Relaxed surfaces of YScO3 (P63cm)

Miller indices refer to the conventional cell with roughly a = 6.2 Å, c = 12.1 Å. A slab's termination, or an adsorbate's site, needn't be the most stable one. Unless it was free, the lattice is the bulk crystal's, which may come from another functional.

A (11-20) slab (72 O, 24 Sc and 24 Y atoms), relaxed in r2SCAN:
120
Lattice="10.6829 0 0 0 12.1785 0 0 0 26.9185" pbc="T T F"
O 0 1.452 7.696
O 3.452 5.231 7.803
O 7.231 5.231 7.803
O 3.657 1.302 7.852
O 7.026 1.302 7.852
O 0 5.368 7.931
Sc 3.559 3.277 8.065
Sc 7.124 3.277 8.065
Sc 0 3.404 8.082
O 1.783 8.912 8.818
O 8.9 8.912 8.818
O 5.341 9.883 8.848
Y 5.341 0.031 8.852
Y 1.75 0.586 8.882
Y 8.933 0.586 8.882
Y 5.341 5.948 8.921
Y 1.812 6.53 8.869
Y 8.871 6.53 8.869
O 1.784 3.081 9.024
O 8.899 3.081 9.024
O 5.341 3.551 9.021
O 0 11.444 9.606
Sc 0 9.333 9.652
Sc 3.557 9.387 9.667
Sc 7.126 9.387 9.667
O 3.774 7.306 9.758
O 6.909 7.306 9.758
O 3.34 11.46 9.882
O 7.343 11.46 9.882
O 0 7.268 10.032
O 5.341 1.234 10.735
O 1.941 5.334 10.814
O 8.742 5.334 10.814
O 1.625 1.268 10.992
O 9.057 1.268 10.992
Sc 1.79 3.319 11.069
Sc 5.341 3.274 11.069
Sc 8.893 3.319 11.069
O 5.341 5.305 11.088
O 3.559 9.143 11.82
O 7.124 9.143 11.82
O 0 9.686 11.806
Y 3.545 0.394 11.915
Y 7.138 0.394 11.915
Y 0 6.089 11.923
Y 3.575 6.575 11.914
Y 7.108 6.575 11.914
Y 0 12.107 11.897
O 3.563 3.034 12.025
O 7.12 3.034 12.025
O 0 3.647 12.021
O 5.341 11.425 12.745
Sc 1.777 9.367 12.805
Sc 5.341 9.399 12.806
Sc 8.906 9.367 12.805
O 1.657 7.323 12.862
O 9.026 7.323 12.862
O 1.902 11.396 13.017
O 8.781 11.396 13.017
O 5.341 7.364 13.115
O 0 1.275 13.804
O 3.439 5.307 13.902
O 7.244 5.307 13.902
O 3.684 1.234 14.056
O 6.999 1.234 14.056
Sc 0 3.309 14.113
Sc 3.564 3.277 14.113
Sc 7.119 3.277 14.113
O 0 5.336 14.173
O 1.778 9.124 14.893
O 8.905 9.124 14.893
O 5.341 9.736 14.897
Y 5.341 0 14.995
Y 1.767 0.485 15.004
Y 8.916 0.485 15.004
Y 5.341 6.018 15.021
Y 1.797 6.483 15.004
Y 8.886 6.483 15.004
O 1.782 3.054 15.098
O 8.9 3.054 15.098
O 5.341 3.597 15.112
Sc 0 9.363 15.85
Sc 3.552 9.408 15.85
Sc 7.131 9.408 15.85
O 0 11.394 15.831
O 3.716 7.357 15.927
O 6.967 7.357 15.927
O 3.401 11.424 16.105
O 7.282 11.424 16.105
O 0 7.323 16.183
O 5.341 1.178 16.886
O 2.002 5.371 17.037
O 8.681 5.371 17.037
O 1.568 1.217 17.161
O 9.115 1.217 17.161
Sc 5.341 3.244 17.266
Sc 1.784 3.298 17.251
Sc 8.899 3.298 17.251
O 5.341 5.355 17.313
O 3.558 9.171 17.894
O 7.125 9.171 17.894
O 0 9.641 17.898
Y 3.529 0.441 18.049
Y 7.153 0.441 18.049
Y 3.592 6.675 18.037
Y 7.091 6.675 18.037
Y 0 12.037 17.998
O 3.559 2.823 18.1
O 7.124 2.823 18.1
O 0 3.794 18.07
Y 0 6.12 18.066
Sc 5.341 9.494 18.836
Sc 1.783 9.367 18.853
Sc 8.9 9.367 18.853
O 5.341 11.457 18.987
O 1.685 7.392 19.066
O 8.998 7.392 19.066
O 1.889 11.32 19.115
O 8.794 11.32 19.115
O 5.341 7.541 19.223

A (21-30) slab (108 O, 36 Sc and 36 Y atoms), relaxed in r2SCAN with the first 76 atoms held:
180
Lattice="12.1785 0 0 0 16.3183 0 0 0 28.2903" pbc="T T F"
O 3.604 1.166 11.84
Y 6.065 1.166 11.84
O 9.693 1.166 11.84
Y 12.154 1.166 11.84
Sc 9.385 6.605 11.838
Sc 3.296 12.045 11.842
O 7.344 6.634 11.993
O 5.324 12.074 11.995
O 5.324 8.667 12.41
O 7.344 2.961 12.462
Sc 9.385 3.11 12.514
Sc 3.296 8.549 12.512
Y 0.441 13.987 12.513
O 3.059 13.987 12.513
Y 6.53 13.987 12.513
O 9.148 13.987 12.513
O 11.413 3.257 12.565
O 1.254 8.43 12.615
O 5.324 4.902 13.135
O 7.344 16.047 13.085
Sc 3.296 5.049 13.186
O 1.254 5.198 13.237
Y 0.441 10.49 13.186
O 3.059 10.49 13.186
Y 6.53 10.49 13.186
O 9.148 10.49 13.186
Sc 9.385 15.928 13.188
O 11.413 15.811 13.289
O 1.254 1.525 13.707
O 11.413 12.403 13.705
Sc 3.296 1.555 13.861
O 3.604 6.994 13.859
Y 6.065 6.994 13.859
O 9.693 6.994 13.859
Y 12.154 6.994 13.859
Sc 9.385 12.433 13.857
O 5.324 1.584 14.014
O 7.344 12.462 14.012
O 5.324 14.495 14.429
Y 0.441 3.497 14.532
O 3.059 3.497 14.532
Y 6.53 3.497 14.532
O 9.148 3.497 14.532
O 7.344 8.789 14.481
Sc 9.385 8.938 14.533
Sc 3.296 14.377 14.531
O 11.413 9.085 14.584
O 1.254 14.258 14.634
O 7.344 5.557 15.103
Y 0.441 0 15.205
O 3.059 0 15.205
Y 6.53 0 15.205
O 9.148 0 15.205
Sc 9.385 5.438 15.207
O 5.324 10.73 15.154
Sc 3.296 10.877 15.205
O 11.413 5.321 15.308
O 1.254 11.026 15.256
O 11.413 1.913 15.724
O 1.254 7.353 15.725
Sc 9.385 1.942 15.876
Sc 3.296 7.382 15.88
O 3.604 12.822 15.878
Y 6.065 12.822 15.878
O 9.693 12.822 15.878
Y 12.154 12.822 15.878
O 7.344 1.972 16.031
O 5.324 7.412 16.033
O 5.324 4.004 16.448
Sc 3.296 3.887 16.55
O 7.344 14.617 16.5
Y 0.441 9.325 16.551
O 3.059 9.325 16.551
Y 6.53 9.325 16.551
O 9.148 9.325 16.551
Sc 9.385 14.766 16.552
O 1.38 0.331 7.644
O 5.391 0.483 7.91
Sc 3.366 0.516 7.96
O 5.281 13.317 8.404
O 1.328 13.106 8.506
Y 0.561 2.213 8.647
O 9.002 2.177 8.59
O 2.958 2.302 8.62
Sc 3.308 13.281 8.619
Y 6.674 2.241 8.654
O 7.426 4.303 9.014
O 11.424 3.945 9.125
O 5.253 9.601 9.143
O 1.286 9.843 9.122
Sc 9.398 4.009 9.184
Y 0.609 15.141 9.17
Y 6.543 15.083 9.184
O 8.947 15.101 9.19
O 3.093 15.193 9.231
Sc 3.275 9.752 9.271
O 11.492 0.698 9.633
O 1.371 6.241 9.693
Sc 9.389 0.627 9.78
Y 0.012 11.656 9.833
O 3.58 11.686 9.876
Y 5.991 11.654 9.879
O 9.868 11.658 9.891
O 7.305 0.742 10.042
Sc 3.342 6.251 9.967
O 5.304 6.365 10.006
O 5.364 2.814 10.35
O 7.307 13.369 10.446
Sc 9.398 13.544 10.406
Sc 3.32 2.754 10.516
Y 0.557 8.168 10.526
O 3.031 8.216 10.549
Y 6.562 8.203 10.538
O 11.478 13.806 10.475
O 9.01 8.165 10.615
O 1.255 2.618 10.652
O 7.316 10.284 11.04
O 9.21 4.623 11.143
Y 0.351 4.717 11.062
Y 6.537 4.723 11.074
Sc 9.41 10.079 11.09
O 5.343 15.362 11.087
O 3.125 4.68 11.182
O 11.487 9.935 11.24
Sc 3.322 15.56 11.235
O 1.284 15.692 11.212
O 11.439 6.612 11.641
O 1.247 12.017 11.66
O 11.411 14.939 16.631
O 1.237 3.748 16.697
O 7.369 11.407 17.125
O 5.371 0.164 17.237
O 9.091 5.814 17.215
Sc 9.411 11.238 17.159
Sc 3.288 0.406 17.304
O 1.208 0.607 17.269
Y 0.474 5.775 17.331
Y 6.468 5.77 17.332
O 3.018 5.873 17.261
O 11.427 11.153 17.354
O 11.411 7.721 17.704
O 1.161 13.204 17.722
O 3.724 2.321 17.758
O 9.653 2.278 17.839
Y 12.059 2.319 17.843
Y 6.077 2.295 17.861
Sc 9.363 7.741 17.875
Sc 3.24 13.273 17.997
O 7.308 7.835 18.079
O 5.355 13.246 18.132
Sc 9.329 4.24 18.425
O 7.371 4.036 18.536
O 5.353 9.97 18.454
O 9.153 15.12 18.517
Y 0.456 15.194 18.532
O 2.845 15.162 18.521
O 11.302 4.344 18.552
Sc 3.253 9.869 18.599
Y 6.634 15.118 18.55
O 1.186 9.581 18.667
Sc 9.361 0.734 19.117
O 7.371 0.842 19.212
O 5.259 6.237 19.223
Sc 3.277 6.497 19.209
O 9.164 11.61 19.162
Y 0.427 11.677 19.226
O 2.808 11.711 19.201
Y 6.692 11.701 19.208
O 11.338 0.666 19.309
O 1.265 6.511 19.417
Y 12.085 8.218 19.73
Y 5.961 8.314 19.744
O 9.757 8.186 19.772
O 3.682 8.333 19.801
Sc 9.478 13.529 19.765
O 11.448 13.592 19.826
O 7.502 13.615 20.075
Sc 9.391 9.98 20.437
O 7.346 9.943 20.567
O 11.363 10.239 20.617

A (10-10) slab (36 O, 12 Sc and 12 Y atoms), relaxed in r2SCAN:
60
Lattice="6.1678 0 0 0 12.1785 0 0 0 24.4747" pbc="T T F"
O 1.74 5.273 7.653
O 4.428 11.362 7.653
O 2.087 1.28 7.813
O 4.08 7.37 7.813
O 6.085 2.9 7.945
Sc 1.838 3.279 7.872
O 0.083 8.989 7.945
Sc 4.33 9.368 7.872
Y 6.127 0.557 7.992
Y 0.04 6.646 7.992
Y 3.083 6.084 9.421
Y 3.085 12.173 9.421
O 3.009 3.623 9.539
O 5.284 5.358 9.536
O 3.158 9.712 9.539
O 0.884 11.447 9.536
Sc 5.065 3.303 9.588
Sc 1.103 9.392 9.588
O 4.939 1.242 9.664
O 1.229 7.331 9.664
O 2.121 1.256 11.168
O 4.047 7.345 11.168
Sc 2.011 3.306 11.338
Sc 4.157 9.395 11.338
Y 6.166 0.426 11.427
O 6.132 3.079 11.365
Y 0.002 6.515 11.427
O 0.036 9.169 11.365
O 1.976 5.327 11.468
O 4.192 11.416 11.468
Y 3.082 0.426 13.048
O 5.06 5.327 13.007
Y 3.086 6.515 13.048
O 1.108 11.416 13.007
O 3.048 3.079 13.109
Sc 5.095 3.306 13.137
O 3.12 9.169 13.109
Sc 1.073 9.395 13.137
O 5.205 1.256 13.307
O 0.963 7.345 13.307
O 1.855 1.242 14.811
O 4.313 7.331 14.811
Sc 1.981 3.303 14.886
O 6.093 3.623 14.935
O 2.2 5.358 14.939
Sc 4.187 9.392 14.886
O 0.075 9.712 14.935
O 3.968 11.447 14.939
Y 6.166 6.084 15.054
Y 0.001 12.173 15.054
Y 3.043 0.557 16.483
O 3.001 2.9 16.53
Y 3.124 6.646 16.483
O 3.167 8.989 16.53
Sc 4.922 3.279 16.603
Sc 1.246 9.368 16.603
O 5.171 1.28 16.662
O 0.996 7.37 16.662
O 4.824 5.273 16.822
O 1.344 11.362 16.822
